Relaxed structures from a DFT study of these cases:
- (tert-butylimido)tris(dimethylamido)tantalum adsorbed on a full inhibitor layer of (dimethylamino)trimethylsilane (bound by SiMe3(NMe2) + H* → SiC3H9* + C2H7N; 0.7 per nm²) on methylated amorphous SiO2 (a model of SiOCH), with 2.8 Si-CH3 and 1.4 OH per nm²
- the reaction O-H* + Ta(NtBu)(NMe2)3 → O-Ta(NtBu)(NMe2)2* + HNMe2 (Ta(NtBu)(NMe2)3 = (tert-butylimido)tris(dimethylamido)tantalum) at a full inhibitor layer of (dimethylamino)trimethylsilane (bound by SiMe3(NMe2) + H* → SiC3H9* + C2H7N; 0.7 per nm²) on methylated amorphous SiO2 (a model of SiOCH), with 2.8 Si-CH3 and 1.4 OH per nm²
- the reaction O-H* + Ta(NtBu)(NMe2)3 → O-Ta(NHtBu)(NMe2)3* (Ta(NtBu)(NMe2)3 = (tert-butylimido)tris(dimethylamido)tantalum) at a full inhibitor layer of (dimethylamino)trimethylsilane (bound by SiMe3(NMe2) + H* → SiC3H9* + C2H7N; 0.7 per nm²) on methylated amorphous SiO2 (a model of SiOCH), with 2.8 Si-CH3 and 1.4 OH per nm²
- the reaction O-[C3H9Si]* + Ta(NtBu)(NMe2)3 → O-Ta(NtBu)(NMe2)2* + [C3H9Si]NMe2 (Ta(NtBu)(NMe2)3 = (tert-butylimido)tris(dimethylamido)tantalum) at a full inhibitor layer of (dimethylamino)trimethylsilane (bound by SiMe3(NMe2) + H* → SiC3H9* + C2H7N; 0.7 per nm²) on methylated amorphous SiO2 (a model of SiOCH), with 2.8 Si-CH3 and 1.4 OH per nm²

They can include metastable forms and reference structures, such as a clean host or a free molecule. Learned potentials proposed many of the starting structures, and made any amorphous part.

A slab (C17H55N4O56Si30Ta), relaxed in r2SCAN+rVV10 with the first 34 atoms held:
163
Lattice="12.0481 0 0 -0.1842 12.0409 0 0 0 30" pbc="T T F"
H 6.495 8.504 6
H 1.397 2.37 6.221
H 5.891 4.253 6.189
H 11.44 11.547 6.235
O 0.269 11.591 6.618
O 0.771 2.226 6.933
O 8.161 3.645 7.092
H 10.633 4.226 7.212
Si 6.606 3.958 7.436
Si 6.571 8.685 7.449
Si 0.771 0.764 7.654
O 7.192 10.182 7.744
H 2.94 4.14 7.884
Si 9.444 3.98 8.027
O 5.941 2.668 8.148
O 7.549 7.546 8.092
O 5.076 8.57 8.086
O 2.237 0.405 8.21
O 6.488 5.182 8.481
O 9.145 0.083 8.704
O 11.695 0.874 8.784
O 9.067 5.368 8.81
O 3.884 10.753 8.875
O 9.703 2.679 8.951
Si 7.654 6.183 8.968
Si 7.948 10.878 9.001
Si 3.326 0.06 9.346
Si 10.2 1.178 9.301
Si 4.285 9.267 9.312
O 8.806 9.659 9.647
O 2.968 8.441 9.835
O 6.863 11.426 10.101
O 5.329 9.28 10.562
O 2.308 11.819 10.685
Si 3.029 4.285 9.322
O 3.046 5.882 9.445
O 4.472 1.161 9.663
Si 5.365 2.512 9.657
O 4.39 3.742 9.995
O 1.823 3.55 10.12
Si 2.862 7.012 10.55
O 7.328 6.365 10.551
O 6.56 2.638 10.746
O 10.355 1.099 10.905
O 1.395 6.755 11.203
Si 9.18 9.482 11.215
O 11.767 3.268 11.539
Si 1.335 3.28 11.643
O 4.124 7.035 11.58
O 9.008 7.947 11.622
O 10.654 10.001 11.561
O 9.069 3.203 11.717
Si 7.09 11.508 11.722
Si 10.469 2.382 11.9
Si 7.628 2.477 11.946
Si 4.989 8.385 11.921
O 7.939 0.895 12.033
Si 7.705 7.045 11.968
Si 1.971 0.254 12.128
O 8.146 10.357 12.098
O 1.964 1.889 12.224
O 0.28 11.804 12.348
O 6.428 7.931 12.493
O 1.785 4.552 12.58
Si 1.183 6.072 12.657
O 5.871 11.348 12.784
O 4.054 9.228 12.934
Si 11.374 10.621 12.865
O 8.122 6.096 13.207
O 2.661 11.513 13.24
O 11.731 5.982 13.271
O 10.707 1.899 13.416
O 7.112 2.917 13.413
O 0.164 9.377 13.492
O 1.913 7.166 13.63
H 10.134 8.376 13.921
O 10.345 11.33 13.918
H 8.523 9.072 13.998
Si 3.326 10.228 13.98
Si 1.094 8.378 14.377
Si 5.844 11.474 14.444
Si 10.217 0.798 14.492
H 4.176 6.102 14.523
C 9.214 8.408 14.5
H 5.838 5.489 14.598
O 8.649 1.086 14.75
Si 8.6 6.69 14.681
O 6.057 1.005 14.847
Si 7.314 2.039 14.786
Si 11.521 6.054 14.917
O 2.271 9.377 14.901
H 4.471 4.428 14.998
H 8.129 10.693 15.033
O 4.429 10.858 14.959
C 4.866 5.454 15.079
O 9.94 5.87 15.207
H 1.855 0.206 15.411
O 0.098 7.543 15.373
C 7.117 10.56 15.391
H 11.94 3.736 15.526
H 1.415 4.634 15.455
H 9.448 8.823 15.482
H 6.887 9.497 15.459
C 0.37 4.69 15.765
O 7.436 6.528 15.758
O 11.005 1.017 15.869
C 7.366 3.136 16.244
H 8.194 3.843 16.172
H 11.473 10.055 16.204
H 6.439 3.707 16.325
C 1.711 0.606 16.416
H 1.95 1.672 16.375
H 7.069 10.978 16.401
N 4.946 5.87 16.474
H 2.889 6.313 16.49
H 0.352 4.82 16.85
Si 12.014 0.343 16.994
H 3.279 4.677 17.026
H 2.442 0.12 17.066
C 3.623 5.723 17.059
H 7.503 2.547 17.153
H 4.29 8.455 17.226
C 11.409 10.576 17.161
H 9.031 5.964 17.307
H 5.084 10.025 17.352
H 10.386 10.448 17.528
Ta 6.551 6.522 17.552
C 4.953 9.058 17.846
H 0.032 10.069 17.859
N 6.235 8.393 18.036
H 3.597 6.064 18.093
N 8.435 6.059 18.124
H 10.116 3.983 18.241
H 11.058 6.377 18.263
H 7.295 10.193 18.332
H 11.98 2.278 18.537
H 5.99 3.798 18.544
C 11.709 1.223 18.604
H 4.462 9.237 18.814
C 7.16 9.212 18.801
H 10.657 1.168 18.893
H 8.131 8.724 18.871
H 8.72 3.589 19.249
C 9.623 4.201 19.193
N 5.74 5.771 19.229
C 10.544 6.527 19.216
C 9.26 5.687 19.279
H 10.31 7.59 19.303
H 0.253 0.776 19.406
H 4.486 4.086 19.435
C 5.554 4.343 19.382
H 6.779 9.386 19.818
H 10.295 3.903 20.002
H 11.232 6.256 20.022
H 6.023 3.974 20.307
H 5.331 7.547 20.271
H 4.097 6.283 20.449
C 5.178 6.473 20.362
C 8.555 5.965 20.602
H 7.697 5.311 20.736
H 8.207 6.999 20.65
H 5.636 6.139 21.304
H 9.247 5.797 21.429

A slab (C17H55N4O56Si30Ta), relaxed in r2SCAN+rVV10 with the first 34 atoms held:
163
Lattice="12.0481 0 0 -0.1842 12.0409 0 0 0 30" pbc="T T F"
H 6.495 8.504 6
H 1.397 2.37 6.221
H 5.891 4.253 6.189
H 11.44 11.547 6.235
O 0.269 11.591 6.618
O 0.771 2.226 6.933
O 8.161 3.645 7.092
H 10.633 4.226 7.212
Si 6.606 3.958 7.436
Si 6.571 8.685 7.449
Si 0.771 0.764 7.654
O 7.192 10.182 7.744
H 2.94 4.14 7.884
Si 9.444 3.98 8.027
O 5.941 2.668 8.148
O 7.549 7.546 8.092
O 5.076 8.57 8.086
O 2.237 0.405 8.21
O 6.488 5.182 8.481
O 9.145 0.083 8.704
O 11.695 0.874 8.784
O 9.067 5.368 8.81
O 3.884 10.753 8.875
O 9.703 2.679 8.951
Si 7.654 6.183 8.968
Si 7.948 10.878 9.001
Si 3.326 0.06 9.346
Si 10.2 1.178 9.301
Si 4.285 9.267 9.312
O 8.806 9.659 9.647
O 2.968 8.441 9.835
O 6.863 11.426 10.101
O 5.329 9.28 10.562
O 2.308 11.819 10.685
Si 3.028 4.284 9.322
O 3.039 5.882 9.446
O 4.471 1.162 9.663
Si 5.365 2.512 9.658
O 4.392 3.744 9.994
O 1.823 3.545 10.118
O 7.327 6.364 10.552
Si 2.86 7.013 10.551
O 6.559 2.637 10.748
O 10.354 1.097 10.905
O 1.393 6.76 11.206
Si 9.181 9.481 11.214
O 11.765 3.267 11.534
Si 1.333 3.279 11.641
O 4.124 7.034 11.58
O 9.009 7.945 11.619
O 10.655 9.998 11.563
O 9.069 3.202 11.716
Si 7.09 11.507 11.723
Si 10.469 2.381 11.898
Si 7.628 2.475 11.948
Si 4.989 8.385 11.92
O 7.939 0.892 12.036
Si 7.705 7.045 11.968
Si 1.97 0.253 12.128
O 8.147 10.356 12.098
O 1.961 1.888 12.225
O 0.279 11.8 12.347
O 6.427 7.932 12.492
O 1.782 4.551 12.577
Si 1.18 6.072 12.659
O 5.872 11.345 12.785
O 4.052 9.227 12.932
Si 11.377 10.617 12.867
O 8.122 6.1 13.209
O 2.66 11.511 13.24
O 11.728 5.986 13.273
O 10.708 1.897 13.413
O 7.118 2.913 13.417
O 0.168 9.373 13.492
O 1.913 7.16 13.635
H 10.139 8.368 13.91
O 10.35 11.326 13.922
H 8.537 9.082 13.995
Si 3.326 10.226 13.98
Si 1.095 8.374 14.38
Si 5.847 11.468 14.446
Si 10.226 0.796 14.493
H 4.2 6.059 14.46
C 9.223 8.412 14.496
H 5.871 5.473 14.563
Si 8.598 6.698 14.684
O 8.657 1.079 14.756
Si 7.322 2.033 14.789
O 6.066 0.999 14.852
H 4.515 4.388 14.934
Si 11.517 6.053 14.92
O 2.271 9.375 14.903
C 4.891 5.42 15.026
O 4.428 10.858 14.958
H 8.128 10.69 15.064
O 9.935 5.875 15.213
H 1.899 0.193 15.45
H 1.398 4.605 15.427
O 0.1 7.54 15.378
H 6.884 9.476 15.438
C 7.108 10.543 15.396
H 11.911 3.73 15.518
H 9.47 8.827 15.475
C 0.359 4.676 15.755
O 7.43 6.546 15.756
O 11.024 1.024 15.862
C 7.382 3.132 16.246
H 8.221 3.828 16.174
H 6.464 3.719 16.325
H 11.513 10.068 16.263
C 1.735 0.63 16.437
H 1.968 1.696 16.362
N 4.938 5.832 16.424
H 2.877 6.253 16.406
H 7.033 10.938 16.413
H 0.361 4.799 16.841
H 3.276 4.615 16.935
Si 12.031 0.376 17.005
C 3.607 5.665 16.984
H 2.458 0.173 17.117
H 7.509 2.543 17.156
H 4.225 8.397 17.213
C 11.423 10.612 17.205
H 8.997 5.958 17.326
H 5.002 9.978 17.308
Ta 6.511 6.506 17.535
H 10.39 10.494 17.547
C 4.881 9.019 17.822
H 0.025 10.122 17.933
H 3.56 5.995 18.021
N 6.169 8.37 18.025
N 8.388 6.046 18.134
H 9.98 3.899 18.303
H 11.023 6.237 18.287
H 7.198 10.183 18.343
H 11.985 2.353 18.487
H 5.94 3.769 18.509
C 11.725 1.297 18.592
H 4.388 9.211 18.785
C 7.074 9.197 18.806
H 10.677 1.241 18.894
H 8.052 8.724 18.881
C 9.485 4.154 19.244
N 5.674 5.741 19.195
C 10.508 6.437 19.231
H 8.555 3.585 19.299
C 5.496 4.31 19.345
C 9.187 5.656 19.301
H 10.32 7.512 19.285
H 0.283 0.885 19.404
H 4.429 4.046 19.391
H 6.68 9.359 19.82
H 10.134 3.841 20.067
H 11.176 6.158 20.05
H 5.229 7.512 20.231
H 5.961 3.943 20.272
C 5.084 6.437 20.317
H 4.002 6.236 20.382
C 8.485 5.989 20.612
H 8.184 7.039 20.64
H 7.595 5.377 20.747
H 5.524 6.106 21.269
H 9.16 5.802 21.45

A slab (C7H28O56Si30), relaxed in r2SCAN+rVV10 with the first 34 atoms held:
121
Lattice="12.0481 0 0 -0.1842 12.0409 0 0 0 27.5" pbc="T T F"
H 6.495 8.504 6
H 1.397 2.37 6.221
H 5.891 4.253 6.189
H 11.44 11.547 6.235
O 0.269 11.591 6.618
O 0.771 2.226 6.933
O 8.161 3.645 7.092
H 10.633 4.226 7.212
Si 6.606 3.958 7.436
Si 6.571 8.685 7.449
Si 0.771 0.764 7.654
O 7.192 10.182 7.743
H 2.94 4.14 7.884
Si 9.444 3.98 8.027
O 5.941 2.668 8.148
O 7.549 7.546 8.092
O 5.076 8.57 8.086
O 2.237 0.405 8.21
O 6.488 5.182 8.481
O 9.145 0.083 8.704
O 11.695 0.874 8.784
O 9.067 5.368 8.81
O 3.884 10.753 8.875
O 9.703 2.679 8.951
Si 7.654 6.183 8.968
Si 7.948 10.878 9
Si 3.326 0.06 9.347
Si 10.2 1.178 9.301
Si 4.285 9.267 9.312
O 8.806 9.659 9.647
O 2.968 8.441 9.835
O 6.863 11.426 10.101
O 5.329 9.28 10.562
O 2.308 11.819 10.685
Si 3.016 4.298 9.331
O 3.013 5.894 9.465
O 4.473 1.164 9.663
Si 5.367 2.515 9.67
O 4.384 3.745 9.99
O 1.803 3.603 10.155
O 7.306 6.466 10.515
Si 2.85 7.022 10.578
O 6.539 2.631 10.807
O 10.325 1.087 10.904
Si 9.201 9.485 11.214
O 1.409 6.787 11.288
O 11.729 3.256 11.545
O 10.675 10.04 11.485
O 4.137 7.03 11.58
Si 1.3 3.315 11.669
O 9.021 7.97 11.72
Si 7.089 11.468 11.715
Si 10.47 2.327 11.935
O 9.044 3.152 11.88
Si 7.677 7.093 11.949
Si 4.971 8.398 11.916
Si 7.578 2.414 12.037
Si 2.007 0.295 12.131
O 7.93 0.849 12.058
O 8.171 10.351 12.099
O 1.973 1.929 12.215
O 0.316 11.839 12.34
O 6.41 7.964 12.517
O 1.682 4.572 12.652
O 5.86 11.271 12.745
Si 1.155 6.12 12.752
Si 11.431 10.613 12.791
O 3.98 9.244 12.868
O 8.004 5.961 13.028
O 0.275 9.359 13.282
O 2.74 11.612 13.254
O 10.772 1.814 13.424
O 11.694 6.13 13.355
O 7.064 2.762 13.536
H 9.212 3.888 13.74
O 1.928 7.17 13.741
O 10.412 11.244 13.899
Si 3.357 10.276 13.953
Si 1.133 8.48 14.34
Si 5.96 11.252 14.412
Si 10.318 0.704 14.516
O 9.174 4.282 14.622
Si 8.499 5.772 14.57
H 7.076 9.126 14.67
O 8.76 1.004 14.807
H 8.274 10.409 14.757
O 6.211 0.733 14.934
Si 7.372 1.864 14.903
Si 11.293 6.493 14.931
O 2.264 9.497 14.876
O 9.702 6.815 14.953
C 7.266 10.131 15.05
O 4.526 10.715 14.951
H 2.234 0.974 15.253
H 6.238 5.428 15.436
O 0.057 7.862 15.378
H 1.558 2.587 15.485
C 7.092 6.046 15.717
H 6.782 7.092 15.658
H 11.388 4.19 15.782
O 11.138 0.885 15.865
C 1.833 1.663 15.999
H 0.864 5.062 16.062
C 11.822 5.148 16.068
H 7.207 10.104 16.141
C 7.246 2.765 16.495
H 6.315 3.327 16.563
H 0.699 10.57 16.638
H 2.647 1.895 16.691
H 8.084 3.431 16.678
H 7.352 5.836 16.754
Si 0.376 0.937 16.901
H 11.518 5.379 17.092
H 7.226 2.004 17.279
C 0.539 11.246 17.479
H 11.779 3.044 18.039
H 11.758 10.853 18.072
H 1.44 11.212 18.096
C 11.921 2.005 18.339
H 10.985 1.649 18.776
H 0.635 1.983 19.122

A slab (C17H55N4O56Si30Ta), relaxed in r2SCAN+rVV10 with the first 34 atoms held:
163
Lattice="12.0481 0 0 -0.1842 12.0409 0 0 0 30" pbc="T T F"
H 6.495 8.504 6
H 1.397 2.37 6.221
H 5.891 4.253 6.189
H 11.44 11.547 6.236
O 0.269 11.591 6.618
O 0.771 2.226 6.933
O 8.161 3.645 7.092
H 10.633 4.226 7.212
Si 6.606 3.958 7.436
Si 6.571 8.685 7.449
Si 0.771 0.764 7.654
O 7.192 10.182 7.744
H 2.94 4.14 7.884
Si 9.444 3.98 8.027
O 5.941 2.668 8.148
O 7.549 7.546 8.092
O 5.076 8.57 8.086
O 2.237 0.405 8.21
O 6.488 5.182 8.481
O 9.145 0.083 8.704
O 11.695 0.874 8.784
O 9.067 5.368 8.81
O 3.884 10.753 8.875
O 9.703 2.679 8.951
Si 7.654 6.183 8.968
Si 7.948 10.878 9.001
Si 3.326 0.06 9.346
Si 10.2 1.178 9.301
Si 4.285 9.267 9.312
O 8.806 9.659 9.647
O 2.968 8.441 9.835
O 6.863 11.426 10.101
O 5.329 9.28 10.562
O 2.308 11.819 10.685
Si 3.017 4.294 9.331
O 3.053 5.891 9.442
O 4.481 1.155 9.663
Si 5.373 2.509 9.669
O 4.374 3.725 10
O 1.786 3.631 10.159
O 7.298 6.475 10.51
Si 2.87 7.013 10.558
O 6.562 2.634 10.788
O 10.324 1.079 10.913
O 1.421 6.766 11.243
Si 9.189 9.487 11.219
O 10.657 10.054 11.498
O 11.741 3.205 11.608
O 4.146 7.024 11.572
Si 1.308 3.307 11.678
O 9.015 7.97 11.726
Si 7.074 11.47 11.712
O 9.067 3.125 11.927
Si 7.667 7.095 11.946
Si 4.971 8.396 11.914
Si 10.481 2.274 12.003
Si 7.584 2.412 12.033
Si 2.001 0.295 12.127
O 7.92 0.843 12.066
O 8.145 10.343 12.095
O 2.013 1.929 12.195
O 0.299 11.869 12.336
O 6.408 7.971 12.521
O 1.683 4.573 12.656
Si 1.155 6.121 12.709
O 5.82 11.289 12.716
Si 11.416 10.642 12.797
O 3.974 9.229 12.869
O 7.965 5.943 13.013
O 2.723 11.588 13.241
O 11.674 6.165 13.256
O 0.285 9.394 13.27
O 10.767 1.777 13.511
O 7.033 2.779 13.511
O 1.921 7.173 13.699
H 9.173 3.883 13.78
Si 3.347 10.266 13.944
O 10.398 11.243 13.919
Si 1.132 8.481 14.305
Si 5.923 11.289 14.381
H 8.222 10.39 14.545
Si 10.282 0.674 14.625
Si 8.458 5.788 14.557
O 9.095 4.287 14.657
O 8.704 1.015 14.81
H 2.826 1.87 14.8
Si 11.268 6.504 14.83
H 6.98 9.174 14.822
O 6.141 0.777 14.89
Si 7.328 1.886 14.883
O 9.682 6.831 14.869
O 2.264 9.48 14.877
O 4.507 10.724 14.943
C 7.257 10.212 15.009
H 1.525 0.742 15.201
H 1.204 2.472 15.161
O 0.046 7.845 15.322
C 1.948 1.721 15.432
H 6.173 5.645 15.44
H 11.356 4.184 15.56
C 7.094 6.15 15.732
H 6.9 7.224 15.734
H 0.827 5.039 15.908
C 11.785 5.121 15.91
O 11.033 0.736 16.037
H 9.365 9.042 16.098
H 10.888 9.902 16.146
H 7.364 10.371 16.083
C 7.158 2.82 16.45
H 6.382 3.581 16.381
H 8.089 3.294 16.753
H 7.345 5.859 16.753
C 10.081 9.518 16.776
H 4.677 0.912 16.942
H 4.131 3.615 16.931
H 11.466 5.289 16.94
H 1.121 10.728 16.918
Si 2.47 1.845 17.206
H 6.857 2.107 17.218
H 11.969 3.043 17.205
H 2.565 4.369 17.194
H 10.511 8.737 17.422
H 3.424 11.643 17.376
C 3.206 3.545 17.511
C 3.841 0.642 17.594
N 9.475 10.58 17.554
H 0.976 9.136 17.673
H 7.754 9.419 17.906
C 1.11 10.206 17.883
Ta 10.827 12 17.924
C 0.236 2.859 18.227
N 1.029 1.614 18.268
H 2.108 10.334 18.325
C 8.474 10.048 18.448
H 4.187 0.72 18.627
H 0.801 3.726 18.591
H 3.474 3.707 18.558
N 0.08 10.737 18.749
H 11.394 2.741 18.839
H 7.93 10.852 18.938
H 7.995 2.359 19.112
H 8.921 9.41 19.229
N 10.158 0.723 19.29
H 7.465 0.7 19.411
H 2.036 0.441 19.709
C 1.45 1.356 19.659
C 7.941 1.571 19.863
H 0.004 9.04 19.998
H 2.049 2.187 20.06
C 0.097 10.135 20.059
H 9.959 3.328 20.232
H 0.57 1.225 20.289
C 9.35 1.237 20.368
H 1.039 10.344 20.591
H 7.312 1.921 20.686
H 11.32 10.516 20.659
C 9.955 2.518 20.962
H 8.691 11.283 21.092
H 10.978 2.351 21.302
C 9.269 0.182 21.48
H 9.361 2.843 21.82
H 10.078 12.035 21.893
H 8.621 0.524 22.291

A slab (C12H40N3O56Si29Ta), relaxed in r2SCAN+rVV10 with the first 34 atoms held:
141
Lattice="12.0481 0 0 -0.1842 12.0409 0 0 0 30" pbc="T T F"
H 6.495 8.504 6
H 1.397 2.37 6.221
H 5.891 4.253 6.189
H 11.44 11.547 6.236
O 0.269 11.591 6.618
O 0.771 2.226 6.933
O 8.161 3.645 7.092
H 10.633 4.226 7.212
Si 6.606 3.958 7.436
Si 6.571 8.685 7.449
Si 0.771 0.764 7.654
O 7.192 10.182 7.744
H 2.94 4.14 7.884
Si 9.444 3.98 8.027
O 5.941 2.668 8.148
O 7.549 7.546 8.092
O 5.076 8.57 8.086
O 2.237 0.405 8.21
O 6.488 5.182 8.481
O 9.145 0.083 8.704
O 11.695 0.874 8.784
O 9.067 5.368 8.81
O 3.884 10.753 8.875
O 9.703 2.679 8.951
Si 7.654 6.183 8.968
Si 7.948 10.878 9.001
Si 3.326 0.06 9.346
Si 10.2 1.178 9.301
Si 4.285 9.267 9.312
O 8.806 9.659 9.647
O 2.968 8.441 9.835
O 6.863 11.426 10.101
O 5.329 9.28 10.562
O 2.308 11.819 10.685
Si 3.019 4.297 9.329
O 3.028 5.893 9.454
O 4.472 1.162 9.661
Si 5.366 2.512 9.667
O 4.384 3.742 9.992
O 1.803 3.605 10.151
O 7.313 6.458 10.52
Si 2.854 7.019 10.568
O 6.537 2.619 10.801
O 10.321 1.09 10.905
Si 9.197 9.486 11.217
O 1.403 6.781 11.257
O 11.724 3.259 11.532
O 10.665 10.052 11.501
O 4.135 7.027 11.577
Si 1.294 3.317 11.663
O 9.023 7.97 11.719
Si 7.086 11.469 11.715
Si 10.458 2.34 11.926
O 9.031 3.161 11.859
Si 4.973 8.393 11.913
Si 7.574 2.412 12.031
Si 7.683 7.087 11.955
Si 2 0.296 12.131
O 7.931 0.845 12.071
O 8.158 10.343 12.098
O 1.968 1.932 12.213
O 0.308 11.846 12.347
O 6.41 7.955 12.516
O 1.674 4.578 12.642
Si 1.142 6.127 12.724
O 5.85 11.271 12.736
Si 11.406 10.638 12.812
O 3.982 9.242 12.862
O 8.017 5.968 13.046
O 11.677 6.149 13.315
O 0.236 9.383 13.328
O 2.732 11.61 13.257
O 10.741 1.85 13.423
O 7.051 2.767 13.523
O 1.915 7.184 13.703
H 9.197 3.868 13.788
Si 3.356 10.271 13.946
O 10.378 11.288 13.901
Si 1.121 8.478 14.339
Si 5.956 11.254 14.401
Si 10.312 0.75 14.535
Si 8.494 5.771 14.594
O 9.113 4.259 14.668
H 7.083 9.135 14.681
H 8.276 10.425 14.732
O 6.206 0.736 14.914
O 8.759 1.065 14.87
Si 7.345 1.889 14.906
Si 11.317 6.454 14.915
O 2.268 9.485 14.867
O 4.524 10.715 14.945
O 9.727 6.775 14.982
C 7.272 10.147 15.042
H 2.882 2.445 15.275
H 6.202 5.56 15.435
O 0.075 7.822 15.385
H 2.126 0.874 15.497
H 0.917 4.872 15.737
C 7.097 6.103 15.739
H 6.866 7.17 15.72
O 11.224 0.918 15.831
H 11.353 4.145 15.759
C 2.655 1.674 16.026
C 11.91 5.061 15.954
H 7.227 10.138 16.134
H 3.605 1.261 16.389
H 6.188 3.429 16.406
C 7.089 2.816 16.467
H 1.34 11.042 16.595
H 7.929 3.445 16.744
H 7.338 5.836 16.769
H 11.834 5.295 17.015
N 1.839 2.221 17.101
H 2.793 4.1 17.083
H 6.925 2.077 17.254
H 0.589 9.691 17.436
Ta 0.15 1.264 17.488
C 1.118 10.641 17.588
C 2.504 3.306 17.788
H 9.702 4.202 18.132
H 2.082 10.426 18.069
H 3.423 2.961 18.281
N 0.32 11.574 18.363
H 1.844 3.732 18.542
N 11.347 2.199 18.731
H 8.701 1.934 18.826
C 10.131 4.263 19.135
H 11.033 4.875 19.085
H 11.447 10.132 19.589
C 10.47 2.862 19.654
C -0.018 11.059 19.671
C 9.184 2.04 19.798
H 9.415 4.758 19.796
H 9.413 1.043 20.177
H 11.443 11.793 20.219
H 0.885 10.829 20.254
H 8.485 2.523 20.486
H 0.051 3.539 20.913
C 11.169 2.978 21.015
H 11.409 1.987 21.403
H 10.529 3.49 21.737
